Relaxed structures: Fm-3m KCl(110) on R3c Ag3AsS3(11-20)

4 cells of KCl(110) on 2 of Ag3AsS3(11-20), with [1-10] along [1-102]; the film is strained by +3.5% and −4.1% in the plane and +1.1% along its normal. The learned potential PET-MAD placed the film on the substrate, for up to three pairs of terminations. DFT then relaxed up to 6 Å on each side of the interface, with the rest of the substrate held and the rest of the film rigid, and the same atoms of each slab alone.

The interface (60 Ag, 20 As, 36 Cl, 36 K and 60 S atoms), relaxed in r2SCAN+rVV10:
212
Lattice="-3.0532 7.9772 0 -10.649 -7.9772 0 0 0 60.48" pbc="T T F"
S -9.632 -3.913 7.441
S -5.834 4.064 7.441
S -7.887 0.233 7.92
S -1.036 0.233 7.92
Ag -11.705 -5.183 8.015
Ag -7.907 2.795 8.015
Ag -11.347 -2.427 8.208
Ag -4.496 -2.428 8.208
Ag -9.972 -0.137 9.16
Ag -3.12 -0.137 9.16
As -8.455 -3.236 9.261
As -4.657 4.741 9.261
S -7.059 -5.064 9.36
S -3.261 2.913 9.36
As -10.354 -7.172 9.626
As -6.556 0.805 9.626
S -12.098 -1.048 9.983
S -5.246 -1.048 9.983
Ag -12.03 -4.182 10.751
Ag -8.232 3.795 10.751
S -9.627 -3.768 11.195
S -5.829 4.209 11.195
S -8.017 0.377 11.341
S -1.166 0.376 11.341
Ag -10.583 1.812 11.522
Ag -3.732 1.812 11.522
Ag -10.289 -1.586 12.121
Ag -3.438 -1.586 12.121
Ag -7.114 -1.595 12.524
Ag -3.317 6.383 12.524
Ag -10.774 -6.376 13.137
Ag -6.976 1.601 13.137
S -6.183 -3.733 13.192
S -2.385 4.244 13.192
S -11.332 0.349 13.318
S -4.481 0.349 13.318
Ag -8.465 -4.213 13.912
Ag -4.668 3.764 13.912
S -8.541 -0.98 14.85
S -1.69 -0.98 14.85
As -11.754 -3.103 14.977
As -4.903 -3.103 14.977
As -9.855 0.886 14.977
As -3.004 0.886 14.977
S -10.44 -4.968 15.103
S -6.642 3.009 15.103
Ag -13.418 -0.225 16.041
Ag -6.566 -0.224 16.041
S -6.38 -3.639 16.635
S -2.582 4.338 16.635
Ag -8.875 -2.387 16.817
S -11.135 0.255 16.762
S -4.284 0.255 16.762
Ag -5.077 5.59 16.817
Ag -9.013 -5.583 17.429
Ag -5.216 2.394 17.429
Ag -8.641 2.394 17.881
Ag -1.79 2.394 17.881
Ag -12.301 -2.387 18.494
Ag -5.449 -2.387 18.494
S -7.709 0.255 18.549
S -0.858 0.255 18.549
S -9.806 -3.639 18.675
S -6.008 4.338 18.675
Ag -9.992 -0.225 19.269
Ag -3.141 -0.225 19.269
S -7.015 -4.968 20.207
S -3.217 3.009 20.207
As -10.227 -7.091 20.334
As -8.328 -3.103 20.334
As -6.429 0.886 20.334
As -4.53 4.875 20.334
S -11.967 -0.98 20.46
S -5.116 -0.98 20.46
Ag -11.891 -4.213 21.398
Ag -8.093 3.764 21.398
S -7.907 0.349 21.992
S -1.056 0.349 21.992
S -9.608 -3.733 22.119
S -5.81 4.244 22.119
Ag -10.402 1.601 22.174
Ag -3.55 1.601 22.174
Ag -10.54 -1.595 22.786
Ag -3.689 -1.595 22.786
Ag -7.114 -1.595 23.238
Ag -3.317 6.383 23.238
Ag -10.774 -6.376 23.851
S -6.183 -3.733 23.906
Ag -6.976 1.601 23.851
S -2.385 4.244 23.906
S -11.332 0.349 24.033
S -4.481 0.349 24.033
Ag -8.465 -4.213 24.626
Ag -4.668 3.764 24.626
S -8.541 -0.98 25.564
S -1.69 -0.98 25.564
As -11.754 -3.103 25.691
As -4.903 -3.103 25.691
As -9.855 0.886 25.691
As -3.004 0.886 25.691
S -10.44 -4.968 25.817
S -6.642 3.009 25.817
Ag -13.418 -0.225 26.756
Ag -6.566 -0.224 26.756
S -6.38 -3.639 27.349
S -2.582 4.338 27.349
Ag -8.875 -2.387 27.531
S -11.135 0.255 27.476
S -4.284 0.255 27.476
Ag -5.077 5.59 27.531
Ag -9.233 -5.661 28.119
Ag -5.251 2.377 28.129
Ag -8.527 2.363 28.502
Ag -1.868 2.436 28.79
Ag -5.587 -2.211 29.14
S -9.917 -3.623 29.309
Ag -12.415 -2.338 29.27
S -6.049 4.341 29.326
S -7.786 0.208 29.355
S -0.837 0.244 29.368
Ag -3.19 -0.29 29.86
Ag -10.118 -0.305 29.957
S -7.251 -5.204 30.709
As -8.471 -3.3 31.037
S -3.509 2.734 31.04
As -6.492 0.897 31.126
As -4.631 4.728 31.086
As -10.259 -7.148 31.23
S -5.166 -0.971 31.215
Ag -8.178 3.803 31.338
S -11.99 -1.076 31.374
Ag -11.973 -4.342 31.569
S -6.226 4.433 32.647
S -9.893 -3.848 32.702
Ag -9.642 -1.169 32.707
Ag -3.011 -0.965 32.675
Ag -9.638 1.812 32.832
S -7.638 0.345 32.972
S -0.901 0.318 32.966
Ag -2.865 2.007 33.415
K -11.897 -2.688 35.061
K -6.058 -1.387 35.061
Cl -3.819 3.771 35.145
K -9.876 -6.374 35.155
Cl -3.394 -0.039 35.229
K -6.883 2.8 35.175
Cl -10.035 2.404 35.267
Cl -9.06 -1.749 35.438
K -4.959 6.04 37.214
Cl -12.641 -0.706 37.28
Cl -11.084 -4.776 37.386
Cl -4.891 -3.048 37.358
K -8.035 -3.765 37.504
K -9.543 0.261 37.512
Cl -6.482 0.939 37.466
K -3.43 1.991 37.505
K -10.323 -6.836 39.648
K -11.845 -2.804 39.607
K -5.677 -0.968 39.645
Cl -4.207 4.115 39.612
Cl -8.792 -1.834 39.7
Cl -2.642 0.029 39.65
Cl -10.343 2.163 39.7
K -7.226 3.058 39.656
Cl -11.053 -4.871 41.902
K -8.009 -3.874 41.902
Cl -4.965 -2.877 41.902
Cl -12.58 -0.882 41.902
K -9.536 0.115 41.902
Cl -6.492 1.112 41.902
K -3.448 2.109 41.902
K -4.975 6.098 41.902
K -10.29 -6.865 44.133
K -11.817 -2.877 44.133
Cl -8.773 -1.88 44.133
K -5.729 -0.883 44.133
Cl -2.685 0.115 44.133
Cl -10.299 2.109 44.133
K -7.255 3.106 44.133
Cl -4.212 4.103 44.133
Cl -11.053 -4.871 46.364
K -8.009 -3.874 46.364
Cl -4.965 -2.877 46.364
Cl -12.58 -0.882 46.364
K -9.536 0.115 46.364
Cl -6.492 1.112 46.364
K -3.448 2.109 46.364
K -4.975 6.098 46.364
K -10.29 -6.865 48.595
K -11.817 -2.877 48.595
Cl -8.773 -1.88 48.595
K -5.729 -0.883 48.595
Cl -2.685 0.115 48.595
Cl -10.299 2.109 48.595
K -7.255 3.106 48.595
Cl -4.212 4.103 48.595
Cl -11.051 -4.87 50.86
K -8 -3.87 50.874
Cl -4.963 -2.875 50.86
Cl -12.578 -0.881 50.86
K -9.527 0.118 50.874
Cl -6.49 1.113 50.86
K -3.439 2.113 50.874
K -4.966 6.101 50.874
K -10.287 -6.867 52.99
K -11.814 -2.879 52.99
Cl -8.771 -1.878 53.042
K -5.726 -0.884 52.99
Cl -2.683 0.116 53.042
Cl -10.297 2.11 53.042
K -7.252 3.104 52.99
Cl -4.209 4.105 53.042

The strained slab of Fm-3m KCl(110) alone (36 Cl and 36 K atoms), relaxed in r2SCAN+rVV10:
72
Lattice="-3.0532 7.9772 0 -10.649 -7.9772 0 0 0 32" pbc="T T F"
K -10.277 -6.866 7.147
Cl -8.776 -1.883 7.083
K -5.731 -0.887 7.143
Cl -2.666 0.12 7.083
Cl -10.289 2.112 7.087
Cl -4.205 4.106 7.087
K -11.824 -2.888 7.15
K -7.241 3.106 7.15
Cl -11.047 -4.871 9.29
K -8.007 -3.876 9.254
Cl -4.961 -2.872 9.284
Cl -12.575 -0.882 9.287
K -9.53 0.112 9.252
Cl -6.487 1.109 9.283
K -3.439 2.103 9.252
K -4.962 6.1 9.252
K -11.814 -2.88 11.55
Cl -8.772 -1.879 11.537
Cl -2.684 0.114 11.538
Cl -10.298 2.109 11.535
K -7.254 3.105 11.548
Cl -4.211 4.101 11.534
K -10.286 -6.868 11.551
K -5.726 -0.884 11.552
Cl -11.054 -4.873 13.777
K -8.01 -3.876 13.777
Cl -4.966 -2.879 13.777
Cl -12.581 -0.884 13.777
K -9.537 0.113 13.777
Cl -6.493 1.11 13.777
K -3.449 2.107 13.777
K -4.976 6.096 13.777
K -10.291 -6.867 16.008
K -11.817 -2.879 16.008
Cl -8.774 -1.882 16.008
K -5.73 -0.884 16.008
Cl -2.686 0.113 16.008
Cl -10.3 2.107 16.008
K -7.256 3.104 16.008
Cl -4.212 4.101 16.008
Cl -11.054 -4.873 18.239
K -8.01 -3.876 18.239
Cl -4.966 -2.879 18.239
Cl -12.581 -0.884 18.239
K -9.537 0.113 18.239
Cl -6.493 1.11 18.239
K -3.449 2.107 18.239
K -4.976 6.096 18.239
K -10.291 -6.867 20.47
K -11.817 -2.879 20.47
Cl -8.774 -1.882 20.47
K -5.73 -0.884 20.47
Cl -2.686 0.113 20.47
Cl -10.3 2.107 20.47
K -7.256 3.104 20.47
Cl -4.212 4.101 20.47
Cl -11.052 -4.872 22.735
K -8.001 -3.872 22.749
Cl -4.964 -2.877 22.735
Cl -12.579 -0.883 22.735
K -9.528 0.116 22.749
Cl -6.491 1.111 22.735
K -3.44 2.111 22.749
K -4.966 6.099 22.749
K -10.288 -6.869 24.865
K -11.814 -2.881 24.865
Cl -8.771 -1.88 24.917
K -5.727 -0.886 24.865
Cl -2.684 0.114 24.917
Cl -10.298 2.108 24.917
K -7.253 3.102 24.865
Cl -4.21 4.103 24.917
